Relaxed structures from a DFT study of an adlayer of CH3 on Al/Sc-terminated Al3Sc(111)

They can include metastable forms and reference structures, such as a clean host or a free molecule. Learned potentials proposed many of the starting structures, and made any amorphous part.

A slab (Al48C8H24Sc16), relaxed in rev-vdW-DF2 with the first 32 atoms held:
96
Lattice="11.5808 0 0 -5.7904 10.0292 0 0 0 25" pbc="T T F"
Sc 0 0 6
Al 2.895 0 6
Sc 5.79 0 6
Al 8.686 0 6
Al -1.448 2.507 6
Al 1.448 2.507 6
Al 4.343 2.507 6
Al 7.238 2.507 6
Sc -2.895 5.015 6
Al 0 5.015 6
Sc 2.895 5.015 6
Al 5.79 5.015 6
Al -4.343 7.522 6
Al -1.448 7.522 6
Al 1.448 7.522 6
Al 4.343 7.522 6
Al 1.448 0.836 8.364
Al 4.343 0.836 8.364
Al 7.238 0.836 8.364
Al 10.133 0.836 8.364
Sc 0 3.343 8.364
Al 2.895 3.343 8.364
Sc 5.79 3.343 8.364
Al 8.686 3.343 8.364
Al -1.448 5.85 8.364
Al 1.448 5.85 8.364
Al 4.343 5.85 8.364
Al 7.238 5.85 8.364
Sc -2.895 8.358 8.364
Al 0 8.358 8.364
Sc 2.895 8.358 8.364
Al 5.79 8.358 8.364
Sc 2.923 1.704 10.747
Sc 8.713 1.704 10.747
Al -1.479 4.247 10.687
Al 4.312 4.247 10.688
Sc 0.027 6.719 10.746
Sc 5.818 6.719 10.746
Al -4.375 9.262 10.687
Al 1.417 9.262 10.687
Al -0.009 1.7 10.774
Al 5.781 1.7 10.773
Al 1.433 4.172 10.767
Al 7.223 4.172 10.768
Al -2.905 6.715 10.775
Al 2.885 6.715 10.774
Al -1.462 9.187 10.766
Al 4.328 9.187 10.767
Al -0.172 4.951 12.982
Al 5.618 4.953 12.983
Al -3.068 9.962 12.981
Al 2.722 9.964 12.982
Al -1.324 2.491 13.124
Al 4.466 2.493 13.123
Al 7.332 2.506 13.149
Al -4.222 7.503 13.126
Al 1.568 7.505 13.124
Al 4.436 7.522 13.15
Al 1.542 2.506 13.151
Sc 2.834 4.997 13.169
Sc 8.625 4.997 13.17
Al -1.355 7.522 13.151
Sc -0.062 10.012 13.168
Sc 5.73 10.012 13.17
C 4.851 1.578 14.994
C 10.639 1.578 14.998
C 2.03 3.295 15.038
C 7.819 3.298 15.036
C 1.956 6.592 14.997
C 7.743 6.592 15
C -0.867 8.31 15.038
C 4.923 8.313 15.037
H -0.009 1.035 15.263
H 5.786 1.038 15.258
H 2.909 3.933 15.276
H 8.7 3.932 15.276
H -2.904 6.051 15.264
H 2.892 6.053 15.26
H 0.012 8.948 15.277
H 5.805 8.945 15.276
H 4.01 1.044 15.463
H 9.796 1.046 15.466
H -0.821 2.533 15.538
H 4.971 2.533 15.535
H 1.158 3.739 15.542
H 6.947 3.746 15.537
H 1.116 6.057 15.466
H 6.902 6.057 15.467
H -3.72 7.547 15.54
H 2.076 7.547 15.537
H -1.739 8.754 15.541
H 4.052 8.763 15.538
H 2.266 2.351 15.555
H 8.048 2.353 15.554
H -0.632 7.365 15.555
H 5.15 7.367 15.555

A slab (Al48C8H24Sc16), relaxed in rev-vdW-DF2 with the first 32 atoms held:
96
Lattice="11.5808 0 0 -5.7904 10.0292 0 0 0 25" pbc="T T F"
Sc 0 0 6
Al 2.895 0 6
Sc 5.79 0 6
Al 8.686 0 6
Al -1.448 2.507 6
Al 1.448 2.507 6
Al 4.343 2.507 6
Al 7.238 2.507 6
Sc -2.895 5.015 6
Al 0 5.015 6
Sc 2.895 5.015 6
Al 5.79 5.015 6
Al -4.343 7.522 6
Al -1.448 7.522 6
Al 1.448 7.522 6
Al 4.343 7.522 6
Al 1.448 0.836 8.364
Al 4.343 0.836 8.364
Al 7.238 0.836 8.364
Al 10.133 0.836 8.364
Sc 0 3.343 8.364
Al 2.895 3.343 8.364
Sc 5.79 3.343 8.364
Al 8.686 3.343 8.364
Al -1.448 5.85 8.364
Al 1.448 5.85 8.364
Al 4.343 5.85 8.364
Al 7.238 5.85 8.364
Sc -2.895 8.358 8.364
Al 0 8.358 8.364
Sc 2.895 8.358 8.364
Al 5.79 8.358 8.364
Al 5.801 1.674 10.729
Al -1.533 4.187 10.691
Al 1.45 4.168 10.729
Al 4.293 4.249 10.691
Al -2.885 6.689 10.729
Al 1.362 9.202 10.691
Al 4.346 9.183 10.729
Al -4.392 9.264 10.691
Al -0.019 1.719 10.812
Sc 2.909 1.679 10.765
Sc 8.686 1.656 10.765
Al 7.188 4.171 10.812
Sc 0 6.671 10.766
Al 2.877 6.734 10.812
Sc 5.804 6.694 10.765
Al -1.498 9.186 10.812
Al 4.466 2.682 12.878
Al -0.089 4.821 12.878
Al -4.219 7.696 12.878
Al 2.806 9.835 12.878
Sc 5.729 0.032 13.178
Sc 11.523 0.038 13.178
Al 7.276 2.413 13.204
Al 1.549 2.522 13.204
Sc 8.624 5.046 13.178
Sc 2.838 5.053 13.178
Al -1.409 7.427 13.205
Al 4.445 7.537 13.204
Al 2.867 0.016 13.271
Al 10.105 2.524 13.271
Al 5.762 5.031 13.271
Al 1.419 7.539 13.271
C 3.95 0.018 15.079
C 6.893 1.538 15.072
C 10.647 1.586 15.078
C 2.113 3.292 15.072
C 6.845 5.032 15.079
C -1.793 6.554 15.072
C 1.96 6.601 15.079
C 5.009 8.306 15.072
H 6.704 0.464 15.278
H 0.022 1.046 15.269
H 2.951 3.99 15.278
H 7.79 4.474 15.27
H -1.982 5.48 15.279
H 2.916 6.06 15.27
H 5.847 9.005 15.278
H -0.896 9.489 15.271
H 4.038 0.996 15.576
H 9.844 1.021 15.577
H 7.867 1.713 15.558
H 6.136 2.112 15.629
H 2.447 2.36 15.559
H -0.787 2.519 15.648
H 1.239 3.663 15.629
H 6.11 4.439 15.648
H 1.157 6.036 15.578
H 6.933 6.01 15.577
H -0.819 6.729 15.559
H -2.549 7.129 15.629
H 5.342 7.375 15.559
H 2.108 7.534 15.648
H 4.135 8.678 15.629
H -2.576 9.455 15.648

A slab (Al48C8H24Sc16), relaxed in rev-vdW-DF2 with the first 32 atoms held:
96
Lattice="11.5808 0 0 -5.7904 10.0292 0 0 0 25" pbc="T T F"
Sc 0 0 6
Al 2.895 0 6
Sc 5.79 0 6
Al 8.686 0 6
Al -1.448 2.507 6
Al 1.448 2.507 6
Al 4.343 2.507 6
Al 7.238 2.507 6
Sc -2.895 5.015 6
Al 0 5.015 6
Sc 2.895 5.015 6
Al 5.79 5.015 6
Al -4.343 7.522 6
Al -1.448 7.522 6
Al 1.448 7.522 6
Al 4.343 7.522 6
Al 1.448 0.836 8.364
Al 4.343 0.836 8.364
Al 7.238 0.836 8.364
Al 10.133 0.836 8.364
Sc 0 3.343 8.364
Al 2.895 3.343 8.364
Sc 5.79 3.343 8.364
Al 8.686 3.343 8.364
Al -1.448 5.85 8.364
Al 1.448 5.85 8.364
Al 4.343 5.85 8.364
Al 7.238 5.85 8.364
Sc -2.895 8.358 8.364
Al 0 8.358 8.364
Sc 2.895 8.358 8.364
Al 5.79 8.358 8.364
Al -0.007 1.661 10.672
Al 7.25 4.139 10.739
Al -1.456 4.23 10.721
Al 4.281 4.183 10.654
Sc -0.017 6.74 10.678
Al 2.88 6.675 10.746
Sc 5.771 6.658 10.748
Al -1.473 9.199 10.749
Al 1.421 9.233 10.711
Sc 2.882 1.682 10.833
Al 5.778 1.679 10.788
Sc 8.714 1.658 10.783
Al 1.39 4.176 10.8
Al -2.938 6.702 10.778
Al -4.393 9.211 10.769
Al 4.305 9.164 10.81
Al 5.691 4.825 12.863
Al -1.255 2.601 12.961
Al 1.535 7.544 12.956
Al -0.094 5.123 13.066
Al -1.41 7.573 13.126
Al -3.051 9.964 13.114
Sc 5.738 10.023 13.136
Al 4.447 2.459 13.177
Al 7.366 2.497 13.166
Al 1.417 2.608 13.211
Sc 2.869 4.997 13.154
Sc 8.644 5.012 13.171
Al 7.198 7.449 13.161
Sc -0.028 10.018 13.156
Al 4.385 7.417 13.254
Al 2.87 9.977 13.285
C 1.868 0.087 15.027
C 4.957 1.576 15.044
C 7.881 3.32 15.031
C 7.733 6.559 15.003
C -0.694 8.223 15.005
C 9.661 0.072 15.12
C 1.915 3.501 15.066
C 4.014 6.578 15.123
H 1.883 4.595 15.249
H -2.874 6.062 15.22
H 0.057 9.005 15.241
H 5.912 1.047 15.253
H 8.786 3.923 15.259
H 3.593 5.571 15.316
H -4.916 9.695 15.279
H 4.869 9.663 15.325
H -0.214 7.293 15.359
H 1.935 1.063 15.524
H 8.095 2.364 15.537
H 6.944 5.971 15.495
H 4.16 1.05 15.587
H 9.649 1.071 15.578
H 5.11 2.543 15.553
H 2.768 3.085 15.624
H 0.992 3.166 15.572
H 7.034 3.78 15.561
H 4.99 6.556 15.634
H -3.754 7.497 15.573
H -3.242 9.442 15.575
H 3.364 7.279 15.668
H -1.552 8.422 15.667
H 3.206 9.454 15.717

A slab (Al48C8H24Sc16), relaxed in rev-vdW-DF2 with the first 32 atoms held:
96
Lattice="11.5808 0 0 -5.7904 10.0292 0 0 0 25" pbc="T T F"
Sc 0 0 6
Al 2.895 0 6
Sc 5.79 0 6
Al 8.686 0 6
Al -1.448 2.507 6
Al 1.448 2.507 6
Al 4.343 2.507 6
Al 7.238 2.507 6
Sc -2.895 5.015 6
Al 0 5.015 6
Sc 2.895 5.015 6
Al 5.79 5.015 6
Al -4.343 7.522 6
Al -1.448 7.522 6
Al 1.448 7.522 6
Al 4.343 7.522 6
Al 1.448 0.836 8.364
Al 4.343 0.836 8.364
Al 7.238 0.836 8.364
Al 10.133 0.836 8.364
Sc 0 3.343 8.364
Al 2.895 3.343 8.364
Sc 5.79 3.343 8.364
Al 8.686 3.343 8.364
Al -1.448 5.85 8.364
Al 1.448 5.85 8.364
Al 4.343 5.85 8.364
Al 7.238 5.85 8.364
Sc -2.895 8.358 8.364
Al 0 8.358 8.364
Sc 2.895 8.358 8.364
Al 5.79 8.358 8.364
Sc 2.907 1.688 10.738
Al 5.785 1.658 10.748
Sc 8.71 1.715 10.738
Al -1.456 4.248 10.708
Al 4.33 4.213 10.725
Al 7.244 4.172 10.749
Sc 0.005 6.716 10.707
Al 2.876 6.679 10.702
Al -4.392 9.241 10.698
Al 1.437 9.223 10.701
Al -0.017 1.692 10.765
Al 1.424 4.165 10.791
Al -2.927 6.704 10.771
Sc 5.785 6.698 10.823
Al -1.475 9.173 10.754
Al 4.31 9.184 10.767
Al 1.584 7.468 13.028
Al -3.071 9.946 12.992
Al 2.716 9.997 12.979
Al 4.457 2.377 13.054
Al -1.317 2.526 13.109
Al 7.306 2.53 13.131
Al 5.634 4.934 13.07
Al -0.1 5.027 13.067
Al -1.359 7.518 13.137
Sc -0.042 9.953 13.137
Sc 11.503 0.006 13.165
Al 1.549 2.479 13.167
Sc 2.892 4.961 13.151
Sc 8.65 5.008 13.166
Al -4.242 7.491 13.163
Al 4.297 7.628 13.166
C 4.836 1.489 14.944
C 10.537 1.583 14.985
C 7.791 3.331 15.026
C 1.898 3.369 15.024
C 4.632 5.062 14.965
C -3.681 6.661 15.036
C -0.699 8.252 15.003
C 4.906 8.395 15.027
H 5.742 0.897 15.197
H 2.013 4.462 15.198
H 3.767 5.722 15.197
H -2.733 6.11 15.227
H 0.19 8.889 15.202
H 5.781 9.049 15.242
H -0.102 1.082 15.292
H 8.682 3.948 15.272
H 3.974 0.987 15.415
H 9.696 1.011 15.404
H -0.399 7.282 15.436
H 5.024 2.411 15.514
H 8.008 2.374 15.528
H -1.005 2.537 15.537
H 0.932 3.171 15.51
H 6.935 3.778 15.55
H 4.48 4.125 15.514
H 5.46 5.575 15.472
H -3.489 7.636 15.515
H 2.673 2.857 15.614
H 7.122 6.169 15.635
H 5.187 7.473 15.553
H -1.526 8.653 15.61
H 4.041 8.821 15.56

A slab (Al48C10H30Sc16), relaxed in rev-vdW-DF2 with the first 32 atoms held:
104
Lattice="11.5808 0 0 -5.7904 10.0292 0 0 0 25" pbc="T T F"
Sc 0 0 6
Al 2.895 0 6
Sc 5.79 0 6
Al 8.686 0 6
Al -1.448 2.507 6
Al 1.448 2.507 6
Al 4.343 2.507 6
Al 7.238 2.507 6
Sc -2.895 5.015 6
Al 0 5.015 6
Sc 2.895 5.015 6
Al 5.79 5.015 6
Al -4.343 7.522 6
Al -1.448 7.522 6
Al 1.448 7.522 6
Al 4.343 7.522 6
Al 1.448 0.836 8.364
Al 4.343 0.836 8.364
Al 7.238 0.836 8.364
Al 10.133 0.836 8.364
Sc 0 3.343 8.364
Al 2.895 3.343 8.364
Sc 5.79 3.343 8.364
Al 8.686 3.343 8.364
Al -1.448 5.85 8.364
Al 1.448 5.85 8.364
Al 4.343 5.85 8.364
Al 7.238 5.85 8.364
Sc -2.895 8.358 8.364
Al 0 8.358 8.364
Sc 2.895 8.358 8.364
Al 5.79 8.358 8.364
Al -1.428 9.217 10.637
Sc 2.921 1.677 10.744
Al 5.804 1.679 10.709
Sc 8.74 1.677 10.698
Al -1.461 4.198 10.748
Al 1.464 4.202 10.749
Al 4.326 4.167 10.711
Al 2.904 6.689 10.725
Al -4.384 9.176 10.73
Al 1.437 9.211 10.742
Al 0.051 1.671 10.761
Al 7.258 4.197 10.757
Al -2.889 6.685 10.779
Sc -0.008 6.71 10.79
Sc 5.767 6.655 10.796
Al 4.344 9.219 10.761
Al -2.837 9.898 12.84
Al 7.189 2.431 12.874
Al 4.193 7.462 13.049
Sc 5.725 0.036 13.085
Al 8.722 0.057 13.131
Al 1.489 2.425 13.129
Al -1.429 2.638 13.052
Al 0.12 4.994 13.055
Sc 2.891 5.034 13.123
Al -1.592 7.505 13.141
Al 7.144 7.626 13.08
Al 1.371 7.71 13.062
Sc 11.567 0.017 13.2
Al 5.851 4.861 13.162
Sc 8.674 5.021 13.23
Al 4.349 2.523 13.293
C 3.882 6.524 14.938
C 1.23 1.618 15.032
C 9.626 3.211 14.998
C 1.058 5.057 14.956
C -4.802 8.423 14.996
C 0.818 8.534 14.95
C 9.42 0.04 15.1
C 4.767 1.587 15.14
C 6.632 4.828 15.103
C -1.98 6.72 15.06
H 1.998 4.522 15.21
H 3.955 5.434 15.152
H 0.811 9.624 15.159
H 4.691 0.495 15.309
H 10.338 0.545 15.435
H 0.447 0.924 15.377
H 2.173 1.181 15.386
H 8.751 2.698 15.42
H -1.975 4.255 15.354
H 7.635 4.465 15.37
H -2.876 6.152 15.361
H 4.786 6.916 15.421
H 5.841 8.883 15.352
H -3.966 9.008 15.404
H -1.07 2.8 15.512
H 5.973 4.039 15.502
H 0.296 4.457 15.477
H 1.088 6.029 15.465
H 3.032 6.903 15.521
H 6.796 7.462 15.531
H -2.16 7.703 15.527
H -0.042 8.098 15.473
H 1.71 8.222 15.513
H 8.62 0.618 15.592
H 5.703 1.94 15.597
H 1.045 2.524 15.631
H -1.121 6.272 15.575
H 3.622 9.069 15.551
H 6.452 5.721 15.716
H 3.944 1.995 15.751

A slab (Al48C10H30Sc16), relaxed in rev-vdW-DF2 with the first 32 atoms held:
104
Lattice="11.5808 0 0 -5.7904 10.0292 0 0 0 25" pbc="T T F"
Sc 0 0 6
Al 2.895 0 6
Sc 5.79 0 6
Al 8.686 0 6
Al -1.448 2.507 6
Al 1.448 2.507 6
Al 4.343 2.507 6
Al 7.238 2.507 6
Sc -2.895 5.015 6
Al 0 5.015 6
Sc 2.895 5.015 6
Al 5.79 5.015 6
Al -4.343 7.522 6
Al -1.448 7.522 6
Al 1.448 7.522 6
Al 4.343 7.522 6
Al 1.448 0.836 8.364
Al 4.343 0.836 8.364
Al 7.238 0.836 8.364
Al 10.133 0.836 8.364
Sc 0 3.343 8.364
Al 2.895 3.343 8.364
Sc 5.79 3.343 8.364
Al 8.686 3.343 8.364
Al -1.448 5.85 8.364
Al 1.448 5.85 8.364
Al 4.343 5.85 8.364
Al 7.238 5.85 8.364
Sc -2.895 8.358 8.364
Al 0 8.358 8.364
Sc 2.895 8.358 8.364
Al 5.79 8.358 8.364
Al 0.039 1.638 10.677
Al 5.829 1.638 10.677
Sc 2.929 1.682 10.728
Sc 8.72 1.682 10.728
Al -1.45 4.167 10.75
Al 4.341 4.167 10.75
Al -2.881 6.647 10.737
Al 2.909 6.647 10.737
Al -4.361 9.188 10.735
Al -1.474 9.209 10.742
Al 1.43 9.188 10.735
Al 4.316 9.209 10.742
Al 1.454 4.187 10.764
Al 7.244 4.187 10.764
Sc -0.004 6.698 10.771
Sc 5.787 6.698 10.771
Al 1.329 2.4 12.963
Al 7.119 2.4 12.963
Al -1.579 7.426 13.046
Al 4.211 7.426 13.046
Sc 5.738 0 13.117
Sc 11.528 0 13.117
Al 2.946 0.06 13.094
Al 8.736 0.059 13.093
Al -1.398 2.628 13.091
Al 4.392 2.628 13.091
Al 0.113 5.007 13.072
Al 5.903 5.007 13.072
Al -4.384 7.673 13.055
Al 1.406 7.672 13.055
Sc 2.889 4.989 13.195
Sc 8.679 4.99 13.195
C -4.867 8.519 14.949
C 0.924 8.518 14.949
C 3.935 0.168 14.965
C 9.725 0.168 14.965
C 3.793 3.248 15.013
C 9.583 3.248 15.013
C 0.917 5 15.001
C 6.708 5 15.001
C -1.912 6.671 14.978
C 3.879 6.671 14.978
H 4.881 0.713 15.172
H 10.67 0.714 15.172
H -4.87 9.613 15.156
H 0.92 9.613 15.155
H 1.841 4.474 15.28
H 7.631 4.474 15.28
H -2.807 6.1 15.268
H 2.984 6.098 15.267
H 2.899 2.754 15.421
H 8.69 2.753 15.421
H -1.983 4.279 15.392
H 3.809 4.279 15.393
H 3.175 0.796 15.452
H 8.964 0.794 15.452
H -1.127 2.788 15.509
H 4.664 2.787 15.509
H 0.155 4.364 15.474
H 5.946 4.364 15.474
H 0.915 5.962 15.533
H 6.705 5.962 15.532
H -1.058 6.218 15.49
H 4.733 6.219 15.491
H -2.097 7.627 15.486
H 3.691 7.626 15.487
H 0.081 8.079 15.5
H 5.872 8.08 15.5
H -3.954 8.198 15.472
H 1.837 8.199 15.472
H -1.809 9.271 15.549
H 3.982 9.271 15.548

A slab (Al48C10H30Sc16), relaxed in rev-vdW-DF2 with the first 32 atoms held:
104
Lattice="11.5808 0 0 -5.7904 10.0292 0 0 0 25" pbc="T T F"
Sc 0 0 6
Al 2.895 0 6
Sc 5.79 0 6
Al 8.686 0 6
Al -1.448 2.507 6
Al 1.448 2.507 6
Al 4.343 2.507 6
Al 7.238 2.507 6
Sc -2.895 5.015 6
Al 0 5.015 6
Sc 2.895 5.015 6
Al 5.79 5.015 6
Al -4.343 7.522 6
Al -1.448 7.522 6
Al 1.448 7.522 6
Al 4.343 7.522 6
Al 1.448 0.836 8.364
Al 4.343 0.836 8.364
Al 7.238 0.836 8.364
Al 10.133 0.836 8.364
Sc 0 3.343 8.364
Al 2.895 3.343 8.364
Sc 5.79 3.343 8.364
Al 8.686 3.343 8.364
Al -1.448 5.85 8.364
Al 1.448 5.85 8.364
Al 4.343 5.85 8.364
Al 7.238 5.85 8.364
Sc -2.895 8.358 8.364
Al 0 8.358 8.364
Sc 2.895 8.358 8.364
Al 5.79 8.358 8.364
Al 0.011 1.678 10.711
Sc 2.878 1.683 10.736
Al 5.798 1.668 10.745
Al -1.492 4.202 10.748
Al 7.246 4.215 10.732
Sc 5.774 6.667 10.715
Al -4.356 9.195 10.683
Al -1.447 9.224 10.686
Al 1.435 9.182 10.718
Al 4.35 9.21 10.725
Sc 8.685 1.674 10.764
Al 1.449 4.223 10.751
Al 4.303 4.161 10.754
Al -2.89 6.71 10.767
Sc -0.009 6.702 10.804
Al 2.917 6.669 10.757
Al -4.394 7.68 12.946
Al 1.341 2.418 13.038
Al 7.141 2.429 13.036
Al 5.892 4.961 13.04
Al -2.785 9.948 12.98
Al 3.055 9.988 13.029
Sc 0.013 0.028 13.079
Al 4.269 2.546 13.129
Al -1.498 2.665 13.056
Al 0.107 4.982 13.095
Al 4.348 7.438 13.113
Al 1.454 7.665 13.06
Sc 0.033 10.023 13.112
Sc 2.899 5.007 13.218
Sc -2.919 5.062 13.203
Al -1.562 7.522 13.157
C 1.076 1.374 14.895
C 6.716 1.585 14.937
C 0.82 8.427 14.948
C 4.02 10.001 14.921
H 1.121 0.27 15.045
C 9.632 3.329 14.998
C 0.904 4.955 15.043
C 6.739 5.229 14.959
C 3.876 3.136 15.097
C 3.942 6.731 15.05
C -2.053 6.959 15.096
H 4.979 9.48 15.131
H 5.782 1.038 15.187
H -0.163 8.897 15.166
H -1.976 4.394 15.284
H 6.847 6.259 15.33
H 7.541 1.071 15.449
H 2.016 1.692 15.359
H 3.003 3.714 15.433
H 7.571 4.631 15.364
H 1.811 5.484 15.381
H 3.868 5.673 15.356
H -2.65 6.092 15.407
H 0.733 7.451 15.443
H -2.646 7.829 15.426
H 9.834 0.924 15.465
H 0.271 1.745 15.546
H 3.735 2.136 15.54
H 6.57 2.542 15.46
H 8.801 2.83 15.512
H -1.025 3.003 15.497
H 0.916 3.957 15.502
H 5.873 4.818 15.495
H 0.092 5.505 15.544
H 4.871 7.068 15.537
H 3.116 7.265 15.539
H 1.57 8.992 15.514
H 3.31 9.354 15.454
H 4.752 3.551 15.607
H -1.15 6.918 15.719

A slab (Al48C10H30Sc16), relaxed in rev-vdW-DF2 with the first 32 atoms held:
104
Lattice="11.5808 0 0 -5.7904 10.0292 0 0 0 25" pbc="T T F"
Sc 0 0 6
Al 2.895 0 6
Sc 5.79 0 6
Al 8.686 0 6
Al -1.448 2.507 6
Al 1.448 2.507 6
Al 4.343 2.507 6
Al 7.238 2.507 6
Sc -2.895 5.015 6
Al 0 5.015 6
Sc 2.895 5.015 6
Al 5.79 5.015 6
Al -4.343 7.522 6
Al -1.448 7.522 6
Al 1.448 7.522 6
Al 4.343 7.522 6
Al 1.448 0.836 8.364
Al 4.343 0.836 8.364
Al 7.238 0.836 8.364
Al 10.133 0.836 8.364
Sc 0 3.343 8.364
Al 2.895 3.343 8.364
Sc 5.79 3.343 8.364
Al 8.686 3.343 8.364
Al -1.448 5.85 8.364
Al 1.448 5.85 8.364
Al 4.343 5.85 8.364
Al 7.238 5.85 8.364
Sc -2.895 8.358 8.364
Al 0 8.358 8.364
Sc 2.895 8.358 8.364
Al 5.79 8.358 8.364
Al 0.023 1.641 10.737
Al 5.819 1.626 10.669
Sc 8.701 1.68 10.732
Al -1.473 4.179 10.737
Al 1.447 4.195 10.73
Al 4.354 4.154 10.747
Al 2.924 6.641 10.669
Al -2.873 6.656 10.737
Sc 5.806 6.695 10.732
Al -4.369 9.194 10.737
Al -1.448 9.21 10.73
Al 1.459 9.169 10.747
Sc 2.908 1.677 10.776
Al 7.224 4.193 10.775
Sc 0.012 6.691 10.776
Al 4.329 9.207 10.775
Al 1.34 2.414 13.042
Al 7.086 2.426 12.951
Al -1.555 7.429 13.042
Al 4.19 7.441 12.951
Al 8.727 0.083 13.132
Al 4.371 2.631 13.087
Al -1.482 2.654 13.053
Al 0.127 4.986 13.07
Sc 2.895 4.989 13.113
Al 5.831 5.097 13.132
Al 1.476 7.645 13.087
Al -4.377 7.669 13.053
Al -2.768 10 13.071
Sc 0 10.004 13.112
Sc 11.546 0.013 13.198
Sc 8.651 5.027 13.198
C 3.965 0.246 14.951
C 0.918 1.702 14.98
C 9.503 3.285 14.972
C 3.751 3.488 14.952
C 1.068 5.261 14.952
C -1.977 6.717 14.98
C 6.607 8.299 14.972
C 0.856 8.503 14.952
C 6.579 4.941 15.056
C 3.684 9.957 15.056
H 5.024 0.5 15.167
H 3.924 4.553 15.211
H 2.128 5.508 15.169
H 1.029 9.568 15.211
H -0.045 1.254 15.263
H -2.048 4.325 15.334
H -2.94 6.268 15.263
H -4.943 9.339 15.335
H 3.445 1.115 15.362
H 0.838 2.696 15.441
H 8.584 2.821 15.363
H 2.824 3.169 15.442
H 6.161 4.006 15.448
H 7.634 4.871 15.351
H 0.551 6.132 15.362
H -2.059 7.711 15.441
H 5.687 7.836 15.363
H -0.07 8.184 15.442
H 3.266 9.021 15.448
H 4.74 9.885 15.35
H 1.696 1.169 15.538
H -1.239 2.834 15.522
H 4.568 2.974 15.482
H -1.199 6.186 15.538
H -4.136 7.846 15.522
H 1.673 7.989 15.483
H 9.061 0.762 15.643
H 0.823 4.42 15.619
H 6.164 5.776 15.643
H -2.064 9.434 15.62

A slab (Al48C12H36Sc16), relaxed in rev-vdW-DF2 with the first 32 atoms held:
112
Lattice="11.5808 0 0 -5.7904 10.0292 0 0 0 25" pbc="T T F"
Sc 0 0 6
Al 2.895 0 6
Sc 5.79 0 6
Al 8.686 0 6
Al -1.448 2.507 6
Al 1.448 2.507 6
Al 4.343 2.507 6
Al 7.238 2.507 6
Sc -2.895 5.015 6
Al 0 5.015 6
Sc 2.895 5.015 6
Al 5.79 5.015 6
Al -4.343 7.522 6
Al -1.448 7.522 6
Al 1.448 7.522 6
Al 4.343 7.522 6
Al 1.448 0.836 8.364
Al 4.343 0.836 8.364
Al 7.238 0.836 8.364
Al 10.133 0.836 8.364
Sc 0 3.343 8.364
Al 2.895 3.343 8.364
Sc 5.79 3.343 8.364
Al 8.686 3.343 8.364
Al -1.448 5.85 8.364
Al 1.448 5.85 8.364
Al 4.343 5.85 8.364
Al 7.238 5.85 8.364
Sc -2.895 8.358 8.364
Al 0 8.358 8.364
Sc 2.895 8.358 8.364
Al 5.79 8.358 8.364
Al 0.018 1.648 10.722
Al 5.809 1.648 10.722
Sc 2.894 1.674 10.749
Sc 8.684 1.674 10.749
Al -1.476 4.176 10.725
Al 1.455 4.208 10.728
Al 4.315 4.176 10.725
Al 7.245 4.208 10.728
Al -2.877 6.663 10.722
Sc -0.002 6.689 10.749
Al 2.913 6.663 10.722
Sc 5.789 6.689 10.749
Al -4.371 9.19 10.725
Al -1.441 9.223 10.728
Al 1.419 9.19 10.725
Al 4.35 9.223 10.728
Al 1.349 2.418 13.016
Al 7.14 2.418 13.016
Al -1.485 2.637 13.021
Al 4.305 2.637 13.021
Al 0.117 4.985 13.025
Al 5.908 4.985 13.025
Al -1.546 7.433 13.016
Al 4.245 7.432 13.016
Al -4.38 7.651 13.021
Al 1.41 7.651 13.021
Al -2.778 10 13.025
Al 3.013 10 13.025
Sc 5.786 0.005 13.153
Sc 11.576 0.005 13.153
Sc 2.891 5.019 13.153
Sc 8.681 5.019 13.153
C 3.831 0.025 14.961
C 9.622 0.025 14.961
C 0.991 1.675 14.953
C 6.781 1.675 14.953
C 3.838 3.315 14.956
C 9.628 3.315 14.956
C 0.936 5.04 14.961
C 6.726 5.04 14.961
C -1.905 6.69 14.953
C 3.886 6.69 14.953
C 0.943 8.33 14.956
C 6.733 8.33 14.956
H 0.07 1.161 15.263
H 5.86 1.161 15.263
H -1.94 4.37 15.264
H 3.85 4.37 15.264
H 1.849 4.509 15.267
H 7.639 4.51 15.266
H -2.825 6.176 15.263
H 2.965 6.176 15.263
H -4.835 9.385 15.264
H 0.955 9.385 15.264
H -1.046 9.524 15.266
H 4.744 9.524 15.266
H 7.615 1.172 15.45
H 0.891 2.651 15.447
H 6.681 2.651 15.447
H -1.07 6.187 15.45
H 4.72 6.187 15.45
H -2.004 7.666 15.447
H 3.786 7.666 15.447
H 3.847 1.002 15.454
H 9.637 1.002 15.454
H 1.825 1.172 15.45
H 2.984 2.843 15.451
H 8.775 2.843 15.451
H -1.058 2.915 15.452
H 4.732 2.915 15.451
H 0.149 4.461 15.463
H 5.939 4.461 15.463
H 0.952 6.016 15.454
H 6.742 6.016 15.454
H -3.953 7.93 15.452
H 0.089 7.858 15.451
H 1.837 7.93 15.452
H 5.879 7.858 15.451
H -2.746 9.476 15.463
H 3.044 9.476 15.463
